Relaxed structures: amorphous Ge14As7S56Se23

A learned potential made each cell by melting and quenching, and DFT then relaxed it at 0 K.

A cell of the glass, with its volume free (As6Ge14S55Se23), relaxed in r2SCAN+rVV10:
98
Lattice="14.1755 0 0 0 14.1755 0 0 0 14.1755" pbc="T T T"
S 7.502 1.11 0.076
Ge 7.065 9.2 0.127
S 1.519 8.322 0.158
Ge 10.754 0.591 0.426
Ge 2.765 6.473 0.449
S 12.6 13.511 0.441
Se 11.377 6.845 0.651
Se 8.754 13.554 0.756
Ge 14.033 0.981 0.922
As 2.866 1.604 0.925
S 6.226 11.128 0.875
S 4.288 13.935 0.867
S 12.816 2.889 1.069
S 1.564 4.883 1.465
S 7.724 7.712 1.68
S 11.145 2.14 1.995
S 4.333 6.805 2.014
S 10.328 11.194 2.123
Se 5.797 3.297 2.237
Se 12.466 10.436 2.313
Se 1.386 1.004 2.751
As 2.095 11.959 2.834
S 4.835 14.047 2.831
Ge 3.099 5.295 3.066
S 2.589 9.734 3.148
S 0.716 8.902 3.228
Se 8.082 9.012 3.468
S 4.084 3.348 3.63
Se 7.439 4.192 3.657
S 4.167 12.277 3.677
Ge 9.945 12.091 4.146
Ge 13.1 11.648 4.308
S 8.019 13.184 4.331
S 11.728 13.371 4.568
S 0.969 12.346 4.768
S 2.378 6.273 4.91
S 7.865 2.489 4.964
S 6.535 8.679 4.957
Se 0.24 8.709 5.416
S 13.733 4.675 5.766
S 12.694 10.087 5.842
S 9.651 10.74 5.925
As 1.808 4.364 5.975
Se 7.561 7.148 6.268
Ge 8.199 12.386 6.452
As 6.257 2.737 6.586
S 5.769 6.063 6.995
Se 5.851 0.38 7.219
Se 11.202 2.417 7.167
Ge 13.225 3.515 7.585
S 9.4 13.807 7.73
Se 6.44 11.473 7.763
S 0.687 2.069 8.086
Se 2.296 5.442 8.06
S 13.44 7.918 8.181
Se 11.277 8.525 8.172
S 7.658 2.985 8.376
Se 12.585 12.508 8.408
S 0.365 11.44 8.605
Ge 7.711 0.777 8.652
S 7.791 9.99 8.763
Se 9.53 5.495 8.872
Se 3.344 10.021 8.898
S 5.853 5.961 9.053
S 10.893 2.078 9.328
Ge 1.955 3.467 9.319
S 12.986 4.816 9.408
S 3.955 2.444 9.458
S 10.291 7.374 9.74
Se 2.319 13.616 9.682
S 9.153 10.916 9.94
S 5.542 7.712 10.021
S 14.092 8.053 10.089
S 3.526 8.157 10.082
As 11.016 4.159 10.263
Ge 14.169 10.29 10.524
Se 12.316 13.17 10.622
Ge 3.112 11.618 10.698
S 7.423 0.244 10.821
S 3.639 0.944 10.781
Se 1.025 4.009 11.435
Se 12.125 10.985 11.509
S 7.954 3.857 11.84
Se 8.487 11.357 11.995
S 4.901 11.979 11.97
S 1.552 10.793 12.058
Ge 8.407 1.658 12.278
S 10.629 1.498 12.537
S 2.926 3.85 12.574
S 3.687 5.731 12.693
S 0.19 7.445 12.989
S 8.962 9.506 13.147
S 5.201 8.64 13.182
S 12.49 8.126 13.362
S 1.374 0.983 13.486
S 8.414 4.745 13.618
As 4.361 10.677 13.794
Se 10.685 4.832 13.894

A cell of the glass, with its volume free (As8Ge14S57Se23), relaxed in r2SCAN+rVV10:
102
Lattice="14.3254 0 0 0 14.3254 0 0 0 14.3254" pbc="T T T"
S 12.439 3.33 0.017
As 1.332 6.672 0.146
S 10.253 8.023 0.226
S 4.115 5.803 0.288
S 10.891 0.097 0.477
Ge 7.38 9.69 0.468
S 1.77 2.94 0.741
S 13.75 7.956 0.673
Ge 14.07 2.022 0.959
Se 8.931 11.383 0.979
Se 8.259 7.561 1.148
Se 4.098 13.068 1.132
S 12.515 11.023 1.28
S 7.43 0.127 1.461
As 9.324 1.422 1.506
Ge 10.644 9.829 1.508
S 5.452 9.947 1.623
As 2.294 11.6 1.801
S 2.184 7.723 1.937
Se 5.212 6.317 2.144
S 0.482 8.943 2.158
S 4.866 2.809 2.263
S 5.453 11.844 2.391
Se 6.447 4.324 2.54
Se 11.67 12.575 2.678
S 0.938 13.222 2.873
Se 13.593 1.794 3.275
S 11.996 3.334 3.343
S 10.596 8.748 3.476
Ge 7.917 13.837 3.546
S 9.809 0.719 3.633
Se 3.755 2.263 4.057
S 8.164 11.696 4.223
Se 2.615 4.369 4.328
S 2.182 13.18 4.469
As 12.779 5.028 4.613
Se 10.51 5.745 4.841
Se 12.413 12.02 4.81
S 2.73 9.415 4.927
S 6.327 0.059 5.016
As 5.042 9.45 5.117
Ge 11.38 9.928 5.168
S 7.943 2.941 5.448
Se 2.022 7.4 5.428
Ge 6.788 12.357 5.862
S 13.188 8.9 6.07
Ge 9.701 4.04 6.315
S 4.826 11.384 6.268
Se 1.237 12.149 6.313
Se 6.225 3.91 6.43
S 2.026 4.304 6.43
S 11.307 2.522 6.678
S 5.408 7.903 6.733
S 9.74 9.66 6.679
Se 13.018 3.89 6.763
Ge 3.378 7.253 7.372
Se 0.305 1.017 7.623
S 3.468 5.014 7.727
S 7.999 12.273 7.722
S 1.793 13.649 7.762
Ge 12.578 9.217 8.184
S 10.77 10.539 8.225
Se 9.018 5.116 8.308
S 7.854 1.154 8.367
Ge 6.216 2.644 8.471
S 4.192 1.789 9.006
Se 12.205 7.065 9.026
As 6.77 13.614 9.057
S 2.733 8.1 9.353
Se 11.611 0.239 9.541
S 13.611 1.276 9.523
Se 13.993 10.58 9.519
S 4.017 9.699 9.726
S 10.195 3.819 9.756
S 8.709 8.083 10.155
S 6.46 3.882 10.334
Se 2.956 11.452 10.562
S 8.225 12.878 10.667
Ge 10.826 7.724 10.824
Ge 4.488 3.019 10.862
S 2.909 4.559 11.258
S 1.392 3.167 11.362
Se 5.532 6.861 11.398
S 13.687 9.378 11.37
S 11.681 13.449 11.437
S 9.583 4.646 11.49
S 11.729 9.537 11.888
S 8.831 1.463 12.14
S 11.027 5.925 12.188
As 7.733 7.636 12.157
S 7.832 13.984 12.32
S 12.383 2.573 12.449
S 2.323 7.72 12.598
S 7.118 9.774 12.58
Ge 10.93 0.828 12.697
S 4.436 1.78 12.743
S 3.434 11.443 12.702
Ge 2.244 1.995 13.099
As 4.43 7.756 13.337
S 1.564 14.203 13.28
Se 1.573 10.912 13.909
S 14.044 0.033 14.207

A cell of the glass, with its volume free (As6Ge14S55Se23), relaxed in r2SCAN+rVV10:
98
Lattice="14.1854 0 0 0 14.1854 0 0 0 14.1854" pbc="T T T"
S 0.245 9.281 0.074
Ge 0.903 1.592 0.224
Se 10.332 8.505 0.155
As 13.905 4.923 0.422
S 2.331 3.182 0.97
S 9.551 3.183 1.149
S 4.025 0.079 1.223
S 7.45 0.022 1.26
Ge 7.512 2.268 1.351
Se 3.924 8.192 1.41
S 7.19 9.423 1.432
S 5.232 10.004 1.407
S 10.936 0.13 1.669
S 12.097 5.577 1.704
S 0.314 14.144 1.665
Se 11.397 12.097 1.795
S 1.026 4.241 2.149
Se 13.981 9.909 2.215
S 6.232 5.059 2.465
Ge 2.302 13.762 2.538
S 8.103 6.135 2.975
S 6.472 3.198 3.14
S 2.551 11.664 3.284
Se 11.382 0.875 3.637
S 12.841 5.529 3.617
S 0.563 8.334 3.55
S 9.853 8.837 3.62
As 7.66 9.62 3.673
S 8.006 11.859 3.656
S 9.123 4.967 4.223
S 2.46 0.951 4.294
S 13.045 7.449 4.292
S 4.314 12.019 4.288
S 9.35 1.039 4.601
Se 10.915 10.31 4.861
S 5.988 0.786 5.319
Ge 3.985 13.969 5.403
Ge 8.29 12.067 5.847
S 1.046 12.361 5.963
Se 6.357 6.839 6.057
Ge 8.372 5.603 6.302
S 9.299 14.051 6.265
S 9.607 10.418 6.63
S 1.658 10.515 6.646
S 13.232 4.5 6.756
S 6.445 11.998 7.098
S 11.344 3.791 7.215
Se 10.059 6.97 7.289
S 0.008 9.504 7.305
S 11.534 1.763 7.408
As 6.259 0.068 7.45
S 8.067 3.658 7.47
S 12.288 12.832 7.535
Se 3.847 14.064 7.768
Ge 0.292 13.169 7.918
S 6.372 7.146 8.232
S 0.747 1.119 8.31
S 7.18 9.058 8.522
Se 6.21 3.723 8.62
Ge 13.661 5.001 8.894
S 1.639 5.529 9.038
Ge 12.922 1.57 9.197
S 2.841 8.635 9.382
As 10.363 5.988 9.48
Ge 0.02 10.15 9.486
Se 4.085 10.473 9.493
S 9.251 12.455 9.527
S 12.513 6.773 9.61
Ge 11.517 12.509 9.597
S 1.113 12.09 9.666
Se 8.71 0.324 10.078
Se 6.117 9.648 10.33
S 13.079 3.431 10.368
Se 12.013 10.325 10.387
Se 6.997 4.6 10.722
S 9.534 7.762 10.692
S 1.315 8.793 10.738
Se 12.308 0.087 10.965
As 4.963 5.892 11.029
S 1.833 5.452 11.095
Se 3.463 4.022 11.461
Se 5.374 13.326 12.108
Se 9.052 0.246 12.399
Se 1.758 0.635 12.413
Ge 9.82 6.875 12.7
S 11.199 5.109 12.761
As 9.3 3.792 13.133
S 5.375 6.673 13.136
Ge 6.884 0.474 13.326
Se 0.637 11.166 13.296
S 2.888 11.272 13.261
S 8.054 5.68 13.424
S 9.762 10.419 13.353
Ge 3.393 13.441 13.438
S 3.566 7.714 13.498
S 6.344 2.655 13.649
Se 11.564 11.632 13.691
Se 13.063 2.682 13.993

A cell of the glass, with its volume free (As8Ge14S57Se23), relaxed in r2SCAN+rVV10:
102
Lattice="14.3182 0 0 0 14.3182 0 0 0 14.3182" pbc="T T T"
Ge 6.226 0.513 0.061
S 8.148 1.67 0.125
S 6.903 7.814 0.144
Se 14.079 1.791 0.279
Se 0.97 7.95 0.307
S 5.578 4.322 0.891
Se 9.42 10.703 0.954
Se 13.634 12.286 0.951
Ge 12.679 10.118 1.283
Ge 7.503 3.33 1.467
Se 9.182 4.956 1.604
S 5.37 13.979 1.96
Se 8.41 12.568 2.139
Se 11.206 0.608 2.155
Se 14.014 8.386 2.23
S 1.788 14.011 2.151
S 3.316 2.577 2.369
S 10.786 9.973 2.492
S 4.628 7.455 2.659
As 0.047 12.921 3.144
Ge 5.156 1.492 3.226
S 1.744 5.764 3.156
S 1.937 1.464 3.313
S 9.928 13.425 3.338
S 7.189 2.414 3.487
S 2.76 7.55 3.467
Se 12.897 0.565 3.696
S 11.374 6.963 3.708
Ge 8.693 5.429 3.893
S 6.045 7.382 4.156
S 3.585 12.055 4.217
S 9.478 7.484 4.307
S 6.512 5.397 4.497
S 13.317 4.169 4.705
S 10.042 4.047 5.035
S 6.715 10.636 4.961
Ge 0.85 5.34 5.179
S 4.809 1.184 5.398
As 11.692 5.564 5.51
Ge 3.56 13.692 5.739
Ge 4.685 10.991 5.865
S 0.36 7.331 6.107
S 9.767 0.892 6.346
S 1.466 14.26 6.307
S 3.338 9.341 6.499
S 7.946 10.319 6.56
Se 2.346 4.219 6.681
Se 12.768 12.608 6.761
S 8.046 14.159 6.797
As 0.846 12.157 6.947
As 4.487 7.42 7.043
S 7.764 8.332 7.071
S 4.618 12.611 7.407
S 7.819 4.213 7.532
S 12.344 10.624 7.632
S 14.142 6.624 7.963
Ge 10.07 1.961 8.33
S 6.171 8.259 8.351
Ge 1.787 5.63 8.499
S 8.571 13.27 8.539
S 9.568 4.145 8.631
Se 12.417 1.92 8.763
S 6.275 4.764 8.76
S 3.4 7.096 8.993
S 5.264 1.388 9.165
Se 1.125 12.368 9.316
Se 9.437 7.142 9.586
As 1.815 10.09 9.702
S 12.454 10.698 9.709
S 3.423 0.784 9.823
Se 8.668 0.784 9.83
Se 12.342 14.118 9.775
Se 5.908 3.229 10.29
Se 4.169 10.471 10.33
S 1.368 4.725 10.524
S 10.651 10.215 10.489
S 8.238 8.217 11.145
S 10.803 6.353 11.174
S 13.777 7.315 11.197
Se 9.568 11.991 11.32
S 1.378 6.575 11.431
S 6.199 13.207 11.412
Ge 4.191 14.199 11.747
As 11.706 0.699 11.916
S 1.175 10.051 11.891
Se 4.53 6.493 12.369
Ge 3.157 10.904 12.416
Se 14.015 0.535 12.621
S 8.067 4.965 12.56
As 9.278 6.94 12.757
As 5.57 8.683 12.776
S 12.91 4.453 12.898
Se 10.91 12.946 12.966
S 2.79 13.03 13.003
Se 4.678 1.765 13.107
Ge 13.287 7.627 13.372
S 6.611 12.842 13.39
S 12.101 9.513 13.512
Ge 6.333 5.772 13.678
S 0.286 3.786 13.806
S 12.063 5.867 14.138
S 4.137 9.841 14.12

A cell of the glass, with its volume free (As6Ge14S55Se23), relaxed in r2SCAN+rVV10:
98
Lattice="14.0718 0 0 0 14.0718 0 0 0 14.0718" pbc="T T T"
S 11.466 0.508 0.015
Se 9.259 11.851 0.181
S 10.388 3.674 0.356
Ge 13.111 9.144 0.39
As 3.293 8.513 0.493
S 10.976 8.586 0.455
Se 5.723 8.593 0.646
S 3.119 10.784 0.565
Ge 0.963 11.254 0.907
S 5.942 12.19 0.881
S 6.321 0.151 1.026
S 5.067 3.229 1.077
S 2.753 14.07 1.122
As 11.304 6.593 1.557
S 0.889 13.389 1.612
Ge 10.964 1.945 1.653
Se 8.683 10.265 1.725
S 0.225 4.81 1.932
S 9.131 6.686 2.246
S 0.28 2.795 2.327
S 13.962 9.892 2.313
Se 4.036 4.677 2.494
S 6.74 11.284 2.478
S 2.844 8.005 2.709
S 9.596 13.332 2.884
S 11.535 12.705 3.14
S 9.481 1.287 3.223
S 12.585 2.253 3.187
S 9.122 4.988 3.385
S 12.281 7.327 3.496
S 4.072 9.185 3.807
Ge 13.876 5.802 3.927
S 5.553 4.716 4.054
S 3.186 10.994 4.219
S 3.169 2 4.265
Se 5.418 13.582 4.768
Se 11.597 11.364 4.88
Se 6.718 7.534 5.154
Ge 4.97 2.883 5.269
Se 1.32 6.943 5.345
As 9.706 5.813 5.439
Se 3.288 0.16 5.494
S 6.574 1.298 5.482
S 13.337 4.267 5.455
S 7.685 9.463 5.68
S 2.124 10.778 5.974
Se 10.039 3.507 6.137
S 7.664 6.049 6.471
Ge 11.954 12.783 6.732
S 13.812 14.021 6.718
As 0.218 5.587 7.037
S 10.276 0.049 7.335
As 3.842 10.462 7.425
Se 8.682 12.563 7.435
Se 4.217 3.435 7.489
S 12.463 6.919 7.536
Se 7.141 9.751 7.803
Se 8.679 3.304 8.021
S 3.174 8.356 7.984
S 12.085 11.113 8.246
S 12.336 3.271 8.614
Ge 0.414 13.54 8.81
S 5.64 2.576 8.869
S 8.987 9.147 8.866
Ge 9.945 11.18 8.941
S 5.452 0.425 9.066
S 1.398 2.671 9.339
Se 0.945 11.286 9.301
S 3.141 11.639 9.251
Se 2.373 0.681 9.36
Ge 10.401 3.636 9.652
Ge 12.477 6.688 9.736
Se 6.246 5.845 10.127
Ge 3.662 8.114 10.15
Se 7.239 0.172 10.21
Ge 13.475 2.267 10.261
S 12.999 0.099 10.365
S 0.426 5.919 10.434
Se 3.928 5.797 10.535
Se 10.518 5.756 10.731
S 12.571 8.678 10.789
S 5.459 9.269 10.846
S 9.949 1.99 11.114
Se 10.295 11.898 11.146
As 6.931 7.684 11.534
S 2.142 9.103 11.47
Ge 0.362 7.793 11.648
S 6.543 1.416 12.049
Se 8.285 11.152 12.183
S 13.242 3.213 12.271
Ge 11.275 2.372 12.844
Se 2.695 0.67 13.078
S 13.661 10.887 13.192
S 2.399 2.846 13.253
S 4.277 3.722 13.377
S 5.996 6.833 13.431
S 7.621 0.854 13.662
S 0.138 7.28 13.816

A cell of the glass, with its volume free (As8Ge14S57Se23), relaxed in r2SCAN+rVV10:
102
Lattice="14.3047 0 0 0 14.3047 0 0 0 14.3047" pbc="T T T"
Se 7.447 8.295 0.46
S 12.435 8.759 0.652
S 6.393 14.128 0.983
S 3.18 12.68 1.31
S 4.457 6.934 1.379
Se 12.006 3.984 2.058
As 3.493 10.591 2.147
Se 8.08 5.417 2.174
Se 12.757 1.74 2.514
S 13.64 5.345 2.503
Se 11.224 8.697 2.518
S 5.696 10.692 2.602
S 4.302 5.358 2.654
S 13.67 11.336 2.698
As 11.414 11.111 2.773
Ge 6.138 12.881 2.799
S 8.819 3.402 2.937
S 11.041 0.678 3.338
S 7.1 2.487 3.496
S 0.798 7.833 3.605
Ge 6.293 5.48 3.758
S 8.066 12.938 3.937
S 1.466 2.223 4.022
Ge 0.429 9.993 4.146
S 4.835 13.812 4.344
As 13.312 6.658 4.389
Se 2.531 11.052 4.368
S 3.378 2.757 4.75
S 1.123 0.424 4.875
S 10.836 11.368 4.919
S 6.526 3.672 5.088
S 6.211 7.3 5.077
Se 10.902 1.065 5.508
Ge 6.604 13.214 5.631
Se 0.003 5.042 5.919
S 10.46 4.206 6.02
S 3.304 6.152 6.132
As 11.777 9.77 6.214
S 14.028 10.19 6.249
Se 5.499 11.193 6.348
Se 12.555 14.034 6.542
S 0.09 0.903 6.638
S 9.922 6.084 6.58
S 5.261 6.301 6.631
S 3.187 2.704 6.767
Se 7.373 0.596 7.064
S 8.044 9.08 7.21
S 3.631 0.722 7.266
Se 2.264 7.706 7.375
S 11.396 3.564 7.772
Ge 0.44 6.267 7.905
S 8.525 5.659 8.044
S 6.452 10.202 8.017
Se 11.915 11.084 8.238
Se 5.443 0.639 8.466
Se 13.137 7.747 8.813
Se 3.141 11.256 8.844
S 9.125 9 8.922
Ge 9.744 4.126 9.177
S 0.827 4.456 9.21
Se 9.768 11.092 9.183
S 8.353 2.452 9.683
S 1.27 10.723 9.752
Se 0.125 12.658 9.941
S 10.887 0.01 10.103
S 4.522 12.029 10.438
S 2.46 7.473 10.665
S 2.29 1.18 10.847
Se 4.307 4.394 10.792
Ge 2.082 5.279 10.838
S 10.99 4.698 10.938
S 12.431 1.02 11.064
As 13.076 7.119 11.18
S 5.914 8.741 11.161
As 7.128 3.273 11.424
S 7.99 6.415 11.408
S 11.189 8.367 11.366
S 12.994 11.831 11.422
S 9.339 14.254 11.449
Se 6.044 1.176 11.919
Ge 3.948 2.282 11.859
Ge 4.756 10.437 11.991
S 14.138 8.762 12.332
Ge 9.45 5.132 12.504
Se 13.979 3.358 12.597
Ge 12.89 13.707 12.599
S 9.791 12.738 12.747
Ge 1.268 1.581 12.815
Ge 6.478 7.326 12.82
As 1.862 7.876 12.831
S 1.14 4.974 12.887
S 8.517 3.249 13.221
Se 2.735 10.103 13.161
S 6.042 11.529 13.446
Ge 10.788 8.181 13.544
Se 4.676 5.982 13.63
S 8.97 9.501 13.74
S 0.4 14.106 13.817
S 3.076 2.272 13.937
As 4.723 13.284 14.007
S 11.187 13.563 14.052
S 10.526 6.054 14.19
